Relaxed structures: Pm-3m HfRu(100) on Pmn21 Cu2CdSiSe4(010)

10 cells of HfRu(100) on 2 of Cu2CdSiSe4(010), with [010] along [001]; the film is strained by +1.8% and −0.7% in the plane and −0.1% along its normal. The learned potential PET-MAD placed the film on the substrate, for up to three pairs of terminations. DFT then relaxed up to 6 Å on each side of the interface, with the rest of the substrate held and the rest of the film rigid, and the same atoms of each slab alone.

The interface (16 Cd, 32 Cu, 40 Hf, 40 Ru, 64 Se and 16 Si atoms), relaxed in r2SCAN+rVV10:
208
Lattice="6.5564 0 0 0 15.9779 0 0 0 51.2" pbc="T T F"
Se 5.717 2.194 6.56
Se 5.72 5.81 6.564
Se 5.717 10.183 6.56
Se 5.72 13.799 6.564
Cu 3.556 2.037 7.397
Se 2.246 3.993 7.388
Cu 3.555 5.947 7.403
Cu 3.556 10.026 7.397
Se 2.246 11.982 7.388
Cu 3.555 13.936 7.403
Si 6.499 4 7.715
Si 6.499 11.989 7.715
Cd 6.414 0.011 7.9
Cd 6.414 8 7.9
Se 2.561 -0.001 7.998
Se 2.561 7.988 7.998
Cd 3.244 3.994 9.894
Cd 3.244 11.983 9.894
Se 5.91 3.996 9.951
Se 5.91 11.985 9.951
Si 3.233 0 10.182
Si 3.233 7.989 10.182
Se 5.517 0 10.383
Se 5.517 7.989 10.383
Cu 0 2.005 11.134
Cu 0 5.984 11.134
Cu 0 9.994 11.134
Cu 0 13.973 11.134
Se 2.387 1.82 11.263
Se 2.387 6.169 11.263
Se 2.387 9.809 11.263
Se 2.387 14.158 11.263
Se 5.665 2.174 13.387
Se 5.665 5.814 13.387
Se 5.665 10.164 13.387
Se 5.665 13.803 13.387
Cu 3.278 1.989 13.516
Cu 3.278 6 13.516
Cu 3.278 9.978 13.516
Cu 3.278 13.989 13.516
Se 2.24 3.994 14.308
Se 2.24 11.983 14.308
Si 6.504 3.994 14.508
Si 6.504 11.983 14.508
Se 2.626 0 14.701
Cd 6.533 0 14.679
Se 2.626 7.989 14.701
Cd 6.533 7.989 14.679
Cd 3.255 3.994 16.745
Se 5.904 3.994 16.723
Cd 3.255 11.983 16.745
Se 5.904 11.983 16.723
Si 3.226 0 16.916
Si 3.226 7.989 16.916
Se 5.519 0 17.116
Se 5.519 7.989 17.116
Cu 0 2.005 17.908
Cu 0 5.984 17.908
Cu 0 9.994 17.908
Cu 0 13.973 17.908
Se 2.387 1.82 18.037
Se 2.387 6.169 18.037
Se 2.387 9.809 18.037
Se 2.387 14.158 18.037
Se 5.665 2.174 20.161
Se 5.665 5.814 20.161
Se 5.665 10.164 20.161
Se 5.665 13.803 20.161
Cu 3.278 1.989 20.29
Cu 3.278 6 20.29
Cu 3.278 9.978 20.29
Cu 3.278 13.989 20.29
Se 2.24 3.994 21.082
Se 2.24 11.983 21.082
Si 6.504 3.994 21.282
Si 6.504 11.983 21.282
Se 2.626 0 21.476
Cd 6.533 0 21.454
Se 2.626 7.989 21.476
Cd 6.533 7.989 21.454
Cd 3.255 3.994 23.519
Se 5.904 3.994 23.497
Cd 3.255 11.983 23.519
Se 5.904 11.983 23.497
Si 3.226 0 23.691
Si 3.226 7.989 23.691
Se 5.519 0 23.891
Se 5.519 7.989 23.891
Cu 0 2.005 24.683
Cu 0 5.984 24.683
Cu 0 9.994 24.683
Cu 0 13.973 24.683
Se 2.387 1.82 24.812
Se 2.387 6.169 24.812
Se 2.387 9.809 24.812
Se 2.387 14.158 24.812
Se 5.665 2.174 26.936
Se 5.665 5.814 26.936
Se 5.665 10.164 26.936
Se 5.665 13.803 26.936
Cu 3.292 1.798 27.068
Cu 3.296 6.037 27.059
Cu 3.26 13.989 27.101
Cu 3.256 9.899 27.219
Se 2.28 3.934 27.586
Si 0.019 3.983 27.924
Se 2.181 11.994 28.041
Si 6.428 11.981 28.063
Se 2.341 7.876 28.214
Se 2.311 15.937 28.226
Cd 6.205 7.939 28.53
Cd 6.208 0.003 28.801
Si 3.948 8.977 29.425
Si 3.855 0.178 29.904
Cd 3.425 4.22 29.862
Se 6.119 4.038 30.18
Se 5.464 11.763 30.175
Cd 2.317 12.004 30.72
Se 0.204 7.854 31.264
Se 3.555 14.35 31.346
Se 3.321 1.923 31.429
Cu 0.296 10.174 31.495
Se 0.231 15.811 31.847
Cu 0.294 5.608 31.936
Se 3.389 5.87 31.878
Se 3.462 9.407 31.954
Cu 0.273 3.033 32.225
Cu 0.209 12.465 32.207
Hf 5.093 7.69 33.447
Hf 1.823 7.728 33.459
Hf 1.875 14.186 33.486
Hf 5.135 14.23 33.544
Hf 5.08 1.333 33.592
Hf 1.805 1.297 33.654
Hf 5.048 4.577 33.7
Hf 1.863 10.934 33.675
Hf 5.083 10.869 33.651
Hf 1.922 4.557 33.784
Ru 0.181 12.543 35.135
Ru 0.179 2.933 35.199
Ru 0.179 6.139 35.17
Ru 0.177 9.325 35.157
Ru 3.472 9.33 35.227
Ru 3.477 12.548 35.154
Ru 3.464 15.752 35.175
Ru 3.478 2.953 35.255
Ru 3.469 6.164 35.286
Ru 0.181 15.733 35.25
Hf 1.819 7.759 36.816
Hf 5.106 7.758 36.815
Hf 1.825 10.945 36.848
Hf 5.105 10.946 36.842
Hf 1.828 14.133 36.814
Hf 5.099 14.136 36.822
Hf 5.1 1.35 36.855
Hf 1.825 1.352 36.866
Hf 1.828 4.558 36.898
Hf 5.106 4.558 36.879
Ru 0.185 2.952 38.422
Ru 3.466 2.951 38.437
Ru 0.186 6.158 38.418
Ru 3.465 6.162 38.438
Ru 0.186 9.348 38.411
Ru 3.463 9.344 38.42
Ru 0.186 12.541 38.399
Ru 3.465 12.541 38.408
Ru 0.186 15.728 38.431
Ru 3.464 15.729 38.418
Hf 1.825 1.357 40.068
Hf 5.103 1.357 40.068
Hf 1.825 4.552 40.068
Hf 5.103 4.552 40.068
Hf 1.825 7.748 40.068
Hf 5.103 7.748 40.068
Hf 1.825 10.943 40.068
Hf 5.103 10.943 40.068
Hf 1.825 14.139 40.068
Hf 5.103 14.139 40.068
Ru 0.187 2.952 41.602
Ru 3.465 2.952 41.602
Ru 0.187 6.147 41.602
Ru 3.465 6.147 41.602
Ru 0.187 9.343 41.602
Ru 3.465 9.343 41.602
Ru 0.187 12.539 41.602
Ru 3.465 12.539 41.602
Ru 0.187 15.734 41.602
Ru 3.465 15.734 41.602
Hf 1.826 1.353 43.315
Hf 5.104 1.353 43.315
Hf 1.826 4.548 43.315
Hf 5.104 4.548 43.315
Hf 1.826 7.744 43.315
Hf 5.104 7.744 43.315
Hf 1.826 10.939 43.315
Hf 5.104 10.939 43.315
Hf 1.826 14.135 43.315
Hf 5.104 14.135 43.315
Ru 0.186 2.95 44.605
Ru 3.464 2.95 44.605
Ru 0.186 6.146 44.605
Ru 3.464 6.146 44.605
Ru 0.186 9.341 44.605
Ru 3.464 9.341 44.605
Ru 0.186 12.537 44.605
Ru 3.464 12.537 44.605
Ru 0.186 15.732 44.605
Ru 3.464 15.732 44.605

The strained slab of Pm-3m HfRu(100) alone (40 Hf and 40 Ru atoms), relaxed in r2SCAN+rVV10:
80
Lattice="6.5564 0 0 0 15.9779 0 0 0 25.6" pbc="T T F"
Hf 1.809 1.385 7.435
Hf 5.088 1.385 7.435
Hf 1.813 4.577 7.432
Hf 5.091 4.578 7.432
Hf 1.813 7.765 7.432
Hf 5.092 7.765 7.432
Hf 1.817 10.956 7.434
Hf 5.096 10.956 7.434
Hf 1.812 14.159 7.437
Hf 5.09 14.158 7.437
Ru 0.168 2.973 8.901
Ru 3.446 2.974 8.901
Ru 0.175 6.17 8.898
Ru 3.453 6.171 8.898
Ru 0.181 9.368 8.901
Ru 3.459 9.368 8.901
Ru 0.176 12.563 8.902
Ru 3.454 12.563 8.902
Ru 0.17 15.757 8.902
Ru 3.449 15.757 8.902
Hf 1.81 1.378 10.608
Hf 5.088 1.378 10.608
Hf 1.812 4.574 10.606
Hf 5.09 4.574 10.606
Hf 1.814 7.768 10.607
Hf 5.092 7.768 10.607
Hf 1.815 10.963 10.608
Hf 5.093 10.963 10.608
Hf 1.812 14.16 10.608
Hf 5.09 14.16 10.608
Ru 0.172 2.974 12.155
Ru 3.451 2.974 12.154
Ru 0.174 6.171 12.154
Ru 3.452 6.171 12.154
Ru 0.175 9.367 12.155
Ru 3.453 9.367 12.154
Ru 0.174 12.562 12.155
Ru 3.453 12.562 12.155
Ru 0.173 15.757 12.155
Ru 3.451 15.757 12.155
Hf 1.813 1.378 13.813
Hf 5.091 1.378 13.813
Hf 1.813 4.573 13.813
Hf 5.091 4.573 13.813
Hf 1.813 7.769 13.813
Hf 5.091 7.769 13.813
Hf 1.813 10.964 13.813
Hf 5.091 10.964 13.813
Hf 1.813 14.16 13.813
Hf 5.091 14.16 13.813
Ru 0.175 2.973 15.347
Ru 3.453 2.973 15.347
Ru 0.175 6.168 15.347
Ru 3.453 6.168 15.347
Ru 0.175 9.364 15.347
Ru 3.453 9.364 15.347
Ru 0.175 12.56 15.347
Ru 3.453 12.56 15.347
Ru 0.175 15.755 15.347
Ru 3.453 15.755 15.347
Hf 1.813 1.374 17.06
Hf 5.092 1.374 17.06
Hf 1.813 4.569 17.06
Hf 5.092 4.569 17.06
Hf 1.813 7.765 17.06
Hf 5.092 7.765 17.06
Hf 1.813 10.96 17.06
Hf 5.092 10.96 17.06
Hf 1.813 14.156 17.06
Hf 5.092 14.156 17.06
Ru 0.173 2.971 18.35
Ru 3.451 2.971 18.35
Ru 0.173 6.167 18.35
Ru 3.451 6.167 18.35
Ru 0.173 9.362 18.35
Ru 3.451 9.362 18.35
Ru 0.173 12.558 18.35
Ru 3.451 12.558 18.35
Ru 0.173 15.753 18.35
Ru 3.451 15.753 18.35

The interface (16 Cd, 32 Cu, 40 Hf, 40 Ru, 64 Se and 16 Si atoms), relaxed in r2SCAN+rVV10:
208
Lattice="6.5564 0 0 0 15.9779 0 0 0 51.2" pbc="T T F"
Se 5.717 2.194 6.73
Se 5.72 5.81 6.735
Se 5.717 10.183 6.73
Se 5.72 13.799 6.735
Cu 3.556 2.037 7.567
Se 2.246 3.993 7.558
Cu 3.555 5.947 7.573
Cu 3.556 10.026 7.567
Se 2.246 11.982 7.558
Cu 3.555 13.936 7.573
Si 6.499 4 7.885
Si 6.499 11.989 7.885
Cd 6.414 0.011 8.07
Cd 6.414 8 8.07
Se 2.561 -0.001 8.168
Se 2.561 7.988 8.168
Cd 3.244 3.994 10.064
Se 5.91 3.996 10.121
Cd 3.244 11.983 10.064
Se 5.91 11.985 10.121
Si 3.233 0 10.352
Si 3.233 7.989 10.352
Se 5.517 0 10.553
Se 5.517 7.989 10.553
Cu 0 2.005 11.304
Cu 0 5.984 11.304
Cu 0 9.994 11.304
Cu 0 13.973 11.304
Se 2.387 1.82 11.433
Se 2.387 6.169 11.433
Se 2.387 9.809 11.433
Se 2.387 14.158 11.433
Se 5.665 2.174 13.557
Se 5.665 5.814 13.557
Se 5.665 10.164 13.557
Se 5.665 13.803 13.557
Cu 3.278 1.989 13.686
Cu 3.278 6 13.686
Cu 3.278 9.978 13.686
Cu 3.278 13.989 13.686
Se 2.24 3.994 14.478
Se 2.24 11.983 14.478
Si 6.504 3.994 14.678
Si 6.504 11.983 14.678
Cd 6.533 0 14.849
Cd 6.533 7.989 14.849
Se 2.626 0 14.871
Se 2.626 7.989 14.871
Cd 3.255 3.994 16.915
Se 5.904 3.994 16.893
Cd 3.255 11.983 16.915
Se 5.904 11.983 16.893
Si 3.226 0 17.086
Si 3.226 7.989 17.086
Se 5.519 0 17.286
Se 5.519 7.989 17.286
Cu 0 2.005 18.078
Cu 0 5.984 18.078
Cu 0 9.994 18.078
Cu 0 13.973 18.078
Se 2.387 1.82 18.207
Se 2.387 6.169 18.207
Se 2.387 9.809 18.207
Se 2.387 14.158 18.207
Se 5.665 2.174 20.331
Se 5.665 5.814 20.331
Se 5.665 10.164 20.331
Se 5.665 13.803 20.331
Cu 3.278 1.989 20.46
Cu 3.278 6 20.46
Cu 3.278 9.978 20.46
Cu 3.278 13.989 20.46
Se 2.24 3.994 21.252
Se 2.24 11.983 21.252
Si 6.504 3.994 21.453
Si 6.504 11.983 21.453
Se 2.626 0 21.646
Cd 6.533 0 21.624
Se 2.626 7.989 21.646
Cd 6.533 7.989 21.624
Cd 3.255 3.994 23.689
Se 5.904 3.994 23.668
Cd 3.255 11.983 23.689
Se 5.904 11.983 23.668
Si 3.226 0 23.861
Si 3.226 7.989 23.861
Se 5.519 0 24.061
Se 5.519 7.989 24.061
Cu 0 2.005 24.853
Cu 0 5.984 24.853
Cu 0 9.994 24.853
Cu 0 13.973 24.853
Se 2.387 1.82 24.982
Se 2.387 6.169 24.982
Se 2.387 9.809 24.982
Se 2.387 14.158 24.982
Se 5.665 2.174 27.106
Se 5.665 5.814 27.106
Se 5.665 10.164 27.106
Se 5.665 13.803 27.106
Cu 3.28 2.023 27.226
Cu 3.284 6.043 27.239
Cu 3.295 13.953 27.239
Cu 3.27 9.791 27.291
Se 2.184 11.909 27.756
Se 2.285 4.024 28.072
Si 6.536 3.996 28.214
Cd 0.251 8.021 28.226
Si 6.49 11.984 28.215
Se 2.499 15.962 28.219
Cd 6.406 0.002 28.494
Se 2.832 7.91 28.719
Cd 3.247 12.132 30.13
Se 5.868 4.069 30.45
Se 5.811 11.859 30.418
Si 2.898 15.939 30.464
Cd 3.126 3.936 30.564
Se 5.82 7.811 30.707
Se 5.162 0.104 30.857
Si 3.363 8.324 31.034
Se 1.779 1.693 31.41
Se 1.932 10.222 31.379
Se 1.943 14.068 31.377
Cu 4.943 5.9 31.84
Cu 5.134 13.74 31.775
Cu 5.051 2.448 32.005
Cu 5.109 9.583 31.993
Se 1.753 5.903 32.07
Ru 3.303 7.498 33.236
Ru 0.115 4.353 33.262
Ru 3.361 4.404 33.311
Ru 0.08 7.546 33.259
Ru 0.259 1.173 33.423
Ru 3.276 1.232 33.425
Ru 3.313 10.646 33.406
Ru 0.328 10.691 33.41
Ru 3.28 13.945 33.493
Ru 0.379 13.971 33.477
Hf 5.045 5.938 34.715
Hf 5.099 12.346 34.66
Hf 5.08 15.497 34.701
Hf 5.052 2.697 34.784
Hf 1.767 2.767 34.82
Hf 1.779 9.096 34.819
Hf 5.076 9.174 34.774
Hf 1.728 5.934 34.858
Hf 1.814 12.316 34.88
Hf 1.808 15.556 34.911
Ru 0.135 1.149 36.494
Ru 3.45 1.149 36.495
Ru 0.127 4.343 36.458
Ru 3.421 4.34 36.467
Ru 0.134 7.525 36.46
Ru 3.426 7.521 36.459
Ru 0.146 10.723 36.485
Ru 3.454 10.721 36.486
Ru 0.151 13.922 36.494
Ru 3.459 13.921 36.5
Hf 1.787 2.736 38.03
Hf 5.061 2.735 38.023
Hf 1.784 5.934 38.038
Hf 5.056 5.935 38.004
Hf 1.79 9.131 38.028
Hf 5.065 9.132 38.017
Hf 1.799 12.324 38.043
Hf 5.074 12.326 37.992
Hf 5.072 15.515 38.002
Hf 1.795 15.517 38.053
Ru 0.15 1.139 39.659
Ru 3.428 1.139 39.659
Ru 0.15 4.335 39.659
Ru 3.428 4.335 39.659
Ru 0.15 7.53 39.659
Ru 3.428 7.53 39.659
Ru 0.15 10.726 39.659
Ru 3.428 10.726 39.659
Ru 0.15 13.921 39.659
Ru 3.428 13.921 39.659
Hf 1.791 2.737 41.253
Hf 5.069 2.737 41.253
Hf 1.791 5.933 41.253
Hf 5.069 5.933 41.253
Hf 1.791 9.128 41.253
Hf 5.069 9.128 41.253
Hf 1.791 12.324 41.253
Hf 5.069 12.324 41.253
Hf 1.791 15.52 41.253
Hf 5.069 15.52 41.253
Ru 0.15 1.137 42.938
Ru 3.428 1.137 42.938
Ru 0.15 4.333 42.938
Ru 3.428 4.333 42.938
Ru 0.15 7.528 42.938
Ru 3.428 7.528 42.938
Ru 0.15 10.724 42.938
Ru 3.428 10.724 42.938
Ru 0.15 13.919 42.938
Ru 3.428 13.919 42.938
Hf 1.791 2.741 44.459
Hf 5.069 2.741 44.459
Hf 1.791 5.937 44.459
Hf 5.069 5.937 44.459
Hf 1.791 9.132 44.459
Hf 5.069 9.132 44.459
Hf 1.791 12.328 44.459
Hf 5.069 12.328 44.459
Hf 1.791 15.523 44.459
Hf 5.069 15.523 44.459

The strained slab of Pm-3m HfRu(100) alone (40 Hf and 40 Ru atoms), relaxed in r2SCAN+rVV10:
80
Lattice="6.5564 0 0 0 15.9779 0 0 0 25.6" pbc="T T F"
Ru 0.159 1.134 7.362
Ru 3.437 1.134 7.362
Ru 0.159 4.329 7.362
Ru 3.437 4.329 7.362
Ru 0.159 7.526 7.361
Ru 3.437 7.525 7.362
Ru 0.159 10.712 7.361
Ru 3.438 10.722 7.363
Ru 0.159 13.925 7.361
Ru 3.437 13.914 7.362
Hf 1.798 2.732 8.663
Hf 5.077 2.732 8.662
Hf 1.799 5.927 8.662
Hf 5.077 5.927 8.662
Hf 1.8 9.123 8.664
Hf 5.077 9.123 8.664
Hf 1.798 12.319 8.661
Hf 5.077 12.319 8.661
Hf 1.799 15.514 8.664
Hf 5.076 15.514 8.663
Ru 0.159 1.134 10.372
Ru 3.437 1.134 10.371
Ru 0.159 4.33 10.371
Ru 3.437 4.33 10.37
Ru 0.159 7.525 10.372
Ru 3.437 7.525 10.371
Ru 0.159 10.721 10.37
Ru 3.437 10.722 10.371
Ru 0.159 13.916 10.37
Ru 3.437 13.916 10.371
Hf 1.798 2.733 11.892
Hf 5.076 2.733 11.892
Hf 1.798 5.928 11.892
Hf 5.076 5.928 11.892
Hf 1.798 9.124 11.893
Hf 5.076 9.124 11.893
Hf 1.798 12.32 11.892
Hf 5.076 12.319 11.892
Hf 1.798 15.515 11.893
Hf 5.076 15.515 11.893
Ru 0.158 1.135 13.535
Ru 3.437 1.135 13.535
Ru 0.158 4.331 13.535
Ru 3.437 4.331 13.535
Ru 0.158 7.526 13.535
Ru 3.437 7.526 13.535
Ru 0.158 10.722 13.535
Ru 3.437 10.722 13.535
Ru 0.158 13.917 13.535
Ru 3.437 13.917 13.535
Hf 1.8 2.733 15.129
Hf 5.078 2.733 15.129
Hf 1.8 5.929 15.129
Hf 5.078 5.929 15.129
Hf 1.8 9.124 15.129
Hf 5.078 9.124 15.129
Hf 1.8 12.32 15.129
Hf 5.078 12.32 15.129
Hf 1.8 15.515 15.129
Hf 5.078 15.515 15.129
Ru 0.159 1.133 16.814
Ru 3.437 1.133 16.814
Ru 0.159 4.328 16.814
Ru 3.437 4.328 16.814
Ru 0.159 7.524 16.814
Ru 3.437 7.524 16.814
Ru 0.159 10.72 16.814
Ru 3.437 10.72 16.814
Ru 0.159 13.915 16.814
Ru 3.437 13.915 16.814
Hf 1.8 2.737 18.335
Hf 5.078 2.737 18.335
Hf 1.8 5.933 18.335
Hf 5.078 5.933 18.335
Hf 1.8 9.128 18.335
Hf 5.078 9.128 18.335
Hf 1.8 12.324 18.335
Hf 5.078 12.324 18.335
Hf 1.8 15.519 18.335
Hf 5.078 15.519 18.335
